Relaxed structures from a DFT study of SiH2Cl2 adsorbed on Si-terminated CoSi2(111) precovered with 5.4 SiCl per nm²

They can include metastable forms and reference structures, such as a clean host or a free molecule. Learned potentials proposed many of the starting structures, and made any amorphous part.

A slab (Cl8Co36H2Si79), relaxed in rev-vdW-DF2 with the first 54 atoms held:
125
Lattice="11.3475 0 0 -5.6737 9.8272 0 0 0 30" pbc="T T F"
Si 0 2.184 6
Si 3.783 2.184 6
Si 7.565 2.184 6
Si -1.891 5.46 6
Si 1.891 5.46 6
Si 5.674 5.46 6
Si -3.782 8.735 6
Si 0 8.735 6
Si 3.783 8.735 6
Co 1.891 1.092 6.772
Co 5.674 1.092 6.772
Co 9.456 1.092 6.772
Co 0 4.368 6.772
Co 3.783 4.368 6.772
Co 7.565 4.368 6.772
Co -1.891 7.643 6.772
Co 1.891 7.643 6.772
Co 5.674 7.643 6.772
Si 0 0 7.544
Si 3.783 0 7.544
Si 7.565 0 7.544
Si -1.891 3.276 7.544
Si 1.891 3.276 7.544
Si 5.674 3.276 7.544
Si -3.783 6.552 7.544
Si 0 6.552 7.544
Si 3.783 6.552 7.544
Si 1.891 1.092 9.088
Si 5.674 1.092 9.088
Si 9.456 1.092 9.088
Si 0 4.368 9.088
Si 3.783 4.368 9.088
Si 7.565 4.368 9.088
Si -1.891 7.643 9.088
Si 1.891 7.643 9.088
Si 5.674 7.643 9.088
Co 0 0 9.861
Co 3.783 0 9.861
Co 7.565 0 9.861
Co -1.891 3.276 9.861
Co 1.891 3.276 9.861
Co 5.674 3.276 9.861
Co -3.783 6.552 9.861
Co 0 6.552 9.861
Co 3.783 6.552 9.861
Si 0 2.184 10.633
Si 3.783 2.184 10.633
Si 7.565 2.184 10.633
Si -1.891 5.46 10.633
Si 1.891 5.46 10.633
Si 5.674 5.46 10.633
Si -3.782 8.735 10.633
Si 0 8.735 10.633
Si 3.783 8.735 10.633
Si 3.786 0.005 12.18
Si 1.897 3.274 12.179
Si 5.67 3.271 12.18
Si 9.458 3.267 12.183
Si 0.009 6.555 12.183
Si 3.783 6.552 12.174
Si 7.562 6.554 12.182
Si -5.673 9.825 12.174
Si 1.893 9.824 12.171
Co -1.888 5.458 12.92
Co 5.669 5.459 12.946
Co -3.782 8.74 12.948
Co 0.004 2.175 12.951
Co 3.786 2.183 12.978
Co 7.564 2.174 12.95
Co 1.9 5.463 12.954
Co 0.008 8.74 12.955
Co 3.782 8.734 12.957
Si 1.891 1.092 13.73
Si 5.674 1.091 13.737
Si 9.455 1.089 13.72
Si -0.002 4.369 13.706
Si 3.781 4.37 13.731
Si 7.566 4.369 13.699
Si -1.891 7.641 13.705
Si 1.892 7.646 13.729
Si 5.67 7.646 13.713
Si -0.021 2.202 15.229
Si 7.567 2.199 15.228
Si -1.901 5.464 15.204
Si 1.862 5.474 15.234
Si 5.678 5.472 15.224
Si -3.788 8.726 15.226
Si -0.012 8.722 15.235
Si 3.77 8.741 15.229
Si 3.773 2.191 15.256
Co -0.023 4.38 16.031
Co 7.561 4.379 16.02
Co -1.904 7.635 16.031
Co 1.875 1.094 16.119
Co 5.671 1.093 16.126
Co 9.446 1.111 16.108
Co 3.772 4.387 16.119
Co 1.868 7.644 16.127
Co 5.673 7.646 16.1
Si 0.026 0.029 16.678
Si 7.523 0.028 16.683
Si -1.904 3.328 16.67
Si 1.795 3.333 16.731
Si 5.749 3.333 16.73
Si -3.757 6.535 16.666
Si -0.055 6.533 16.69
Si 3.774 6.521 16.681
Si -1.902 9.731 16.734
Si 9.452 0.371 18.214
Si 2.516 1.47 18.214
Si 5.016 1.472 18.214
Si 3.767 3.64 18.211
Si 2.533 8.028 18.227
Si 5.039 8.019 18.209
H -2.402 5.205 18.982
Cl 1.772 1.046 20.084
Cl 5.768 1.059 20.085
Cl 9.448 1.278 20.062
Cl 3.781 4.498 20.082
Cl 1.827 7.619 20.11
Cl 5.828 7.557 20.055
Si -1.936 5.468 20.367
Cl -0.099 4.568 20.612
Cl -1.775 7.505 20.62
H 8.49 4.939 21.403

A slab (Cl8Co36H2Si79), relaxed in rev-vdW-DF2 with the first 54 atoms held:
125
Lattice="11.3475 0 0 -5.6737 9.8272 0 0 0 30" pbc="T T F"
Si 0 2.184 6
Si 3.783 2.184 6
Si 7.565 2.184 6
Si -1.891 5.46 6
Si 1.891 5.46 6
Si 5.674 5.46 6
Si -3.782 8.735 6
Si 0 8.735 6
Si 3.783 8.735 6
Co 1.891 1.092 6.772
Co 5.674 1.092 6.772
Co 9.456 1.092 6.772
Co 0 4.368 6.772
Co 3.783 4.368 6.772
Co 7.565 4.368 6.772
Co -1.891 7.643 6.772
Co 1.891 7.643 6.772
Co 5.674 7.643 6.772
Si 0 0 7.544
Si 3.783 0 7.544
Si 7.565 0 7.544
Si -1.891 3.276 7.544
Si 1.891 3.276 7.544
Si 5.674 3.276 7.544
Si -3.783 6.552 7.544
Si 0 6.552 7.544
Si 3.783 6.552 7.544
Si 1.891 1.092 9.088
Si 5.674 1.092 9.088
Si 9.456 1.092 9.088
Si 0 4.368 9.088
Si 3.783 4.368 9.088
Si 7.565 4.368 9.088
Si -1.891 7.643 9.088
Si 1.891 7.643 9.088
Si 5.674 7.643 9.088
Co 0 0 9.861
Co 3.783 0 9.861
Co 7.565 0 9.861
Co -1.891 3.276 9.861
Co 1.891 3.276 9.861
Co 5.674 3.276 9.861
Co -3.783 6.552 9.861
Co 0 6.552 9.861
Co 3.783 6.552 9.861
Si 0 2.184 10.633
Si 3.783 2.184 10.633
Si 7.565 2.184 10.633
Si -1.891 5.46 10.633
Si 1.891 5.46 10.633
Si 5.674 5.46 10.633
Si -3.782 8.735 10.633
Si 0 8.735 10.633
Si 3.783 8.735 10.633
Si 3.786 0.006 12.18
Si 1.897 3.274 12.179
Si 5.67 3.271 12.18
Si 9.458 3.267 12.183
Si 0.009 6.555 12.183
Si 3.783 6.552 12.173
Si 7.562 6.554 12.182
Si -5.673 9.825 12.174
Si 1.893 9.825 12.171
Co -1.888 5.458 12.92
Co 5.669 5.459 12.947
Co -3.782 8.74 12.948
Co 0.004 2.175 12.951
Co 3.786 2.183 12.978
Co 7.563 2.174 12.95
Co 1.9 5.463 12.954
Co 0.008 8.74 12.955
Co 3.782 8.734 12.957
Si 1.891 1.092 13.73
Si 5.675 1.091 13.737
Si 9.455 1.09 13.72
Si -0.003 4.37 13.706
Si 3.781 4.37 13.731
Si 7.566 4.369 13.699
Si -1.891 7.641 13.705
Si 1.892 7.646 13.729
Si 5.67 7.647 13.713
Si -0.021 2.202 15.229
Si 7.567 2.199 15.227
Si -1.901 5.465 15.204
Si 1.862 5.474 15.234
Si 5.678 5.472 15.224
Si -3.788 8.726 15.226
Si -0.012 8.722 15.235
Si 3.77 8.741 15.229
Si 3.773 2.191 15.256
Co -0.023 4.381 16.031
Co 7.561 4.38 16.02
Co -1.903 7.635 16.031
Co 1.875 1.094 16.119
Co 5.671 1.093 16.125
Co 9.446 1.111 16.108
Co 3.772 4.387 16.119
Co 1.868 7.644 16.127
Co 5.673 7.647 16.1
Si 0.026 0.029 16.677
Si 7.523 0.028 16.683
Si -1.904 3.329 16.67
Si 1.795 3.333 16.732
Si 5.749 3.333 16.73
Si -3.757 6.535 16.666
Si -0.055 6.533 16.69
Si 3.774 6.521 16.681
Si -1.902 9.732 16.733
Si 9.452 0.371 18.213
Si 2.516 1.47 18.214
Si 5.016 1.472 18.214
Si 3.767 3.639 18.211
Si 2.533 8.028 18.227
Si 5.039 8.019 18.209
H -2.416 5.179 18.998
Cl 1.774 1.044 20.084
Cl 5.768 1.058 20.084
Cl 9.449 1.278 20.062
Cl 3.782 4.497 20.082
Cl 1.828 7.619 20.11
Cl 5.827 7.558 20.055
Si -1.937 5.461 20.374
Cl -0.096 4.57 20.614
Cl -1.777 7.502 20.599
H -2.846 4.945 21.426

A slab (Cl8Co36H2Si79), relaxed in rev-vdW-DF2 with the first 54 atoms held:
125
Lattice="11.3475 0 0 -5.6737 9.8272 0 0 0 30" pbc="T T F"
Si 0 2.184 6
Si 3.783 2.184 6
Si 7.565 2.184 6
Si -1.891 5.46 6
Si 1.891 5.46 6
Si 5.674 5.46 6
Si -3.782 8.735 6
Si 0 8.735 6
Si 3.783 8.735 6
Co 1.891 1.092 6.772
Co 5.674 1.092 6.772
Co 9.456 1.092 6.772
Co 0 4.368 6.772
Co 3.783 4.368 6.772
Co 7.565 4.368 6.772
Co -1.891 7.643 6.772
Co 1.891 7.643 6.772
Co 5.674 7.643 6.772
Si 0 0 7.544
Si 3.783 0 7.544
Si 7.565 0 7.544
Si -1.891 3.276 7.544
Si 1.891 3.276 7.544
Si 5.674 3.276 7.544
Si -3.783 6.552 7.544
Si 0 6.552 7.544
Si 3.783 6.552 7.544
Si 1.891 1.092 9.088
Si 5.674 1.092 9.088
Si 9.456 1.092 9.088
Si 0 4.368 9.088
Si 3.783 4.368 9.088
Si 7.565 4.368 9.088
Si -1.891 7.643 9.088
Si 1.891 7.643 9.088
Si 5.674 7.643 9.088
Co 0 0 9.861
Co 3.783 0 9.861
Co 7.565 0 9.861
Co -1.891 3.276 9.861
Co 1.891 3.276 9.861
Co 5.674 3.276 9.861
Co -3.783 6.552 9.861
Co 0 6.552 9.861
Co 3.783 6.552 9.861
Si 0 2.184 10.633
Si 3.783 2.184 10.633
Si 7.565 2.184 10.633
Si -1.891 5.46 10.633
Si 1.891 5.46 10.633
Si 5.674 5.46 10.633
Si -3.782 8.735 10.633
Si 0 8.735 10.633
Si 3.783 8.735 10.633
Si 3.783 0.005 12.18
Si 1.897 3.273 12.178
Si 5.669 3.273 12.18
Si 9.457 3.267 12.183
Si 0.009 6.555 12.183
Si 3.787 6.552 12.173
Si 7.562 6.553 12.182
Si -5.672 9.823 12.173
Si 1.894 9.826 12.172
Co 0.003 2.173 12.949
Co -1.888 5.458 12.92
Co 1.902 5.463 12.949
Co 3.784 2.183 12.978
Co 7.563 2.176 12.952
Co 5.671 5.46 12.951
Co -3.784 8.738 12.951
Co 0.006 8.742 12.952
Co 3.785 8.734 12.957
Si 1.89 1.09 13.731
Si 5.673 1.092 13.736
Si 9.454 1.089 13.72
Si -0.001 4.369 13.699
Si 3.783 4.37 13.731
Si 7.567 4.369 13.705
Si -1.891 7.641 13.705
Si 1.893 7.647 13.72
Si 5.67 7.646 13.722
Si -0.022 2.199 15.226
Si 7.566 2.201 15.229
Si -1.899 5.464 15.203
Si 1.867 5.472 15.226
Si 5.683 5.473 15.231
Si -3.79 8.721 15.231
Si -0.014 8.727 15.229
Si 3.774 8.741 15.229
Si 3.771 2.191 15.256
Co -0.017 4.378 16.019
Co 7.568 4.382 16.03
Co -1.902 7.635 16.03
Co 1.871 1.091 16.119
Co 5.667 1.096 16.126
Co 9.443 1.111 16.108
Co 3.774 4.387 16.118
Co 1.868 7.646 16.108
Co 5.673 7.644 16.12
Si 0.02 0.028 16.681
Si 7.517 0.029 16.68
Si -1.9 3.329 16.669
Si 1.797 3.331 16.728
Si 5.751 3.335 16.733
Si -3.751 6.534 16.686
Si -0.05 6.533 16.669
Si 3.769 6.521 16.681
Si -1.903 9.731 16.733
Si 9.437 0.371 18.213
Si 2.516 1.469 18.211
Si 5.016 1.473 18.216
Si 3.769 3.64 18.21
Si 2.507 8.022 18.213
Si 5.012 8.026 18.223
H -1.339 5.14 19.017
Cl 5.759 1.047 20.087
Cl 1.764 1.056 20.082
Cl 9.444 1.279 20.062
Cl 3.752 4.497 20.082
Cl 1.727 7.562 20.064
Cl 5.719 7.618 20.105
Si -1.858 5.456 20.372
Cl -2.021 7.502 20.54
Cl 7.642 4.571 20.582
H -0.979 4.968 21.462
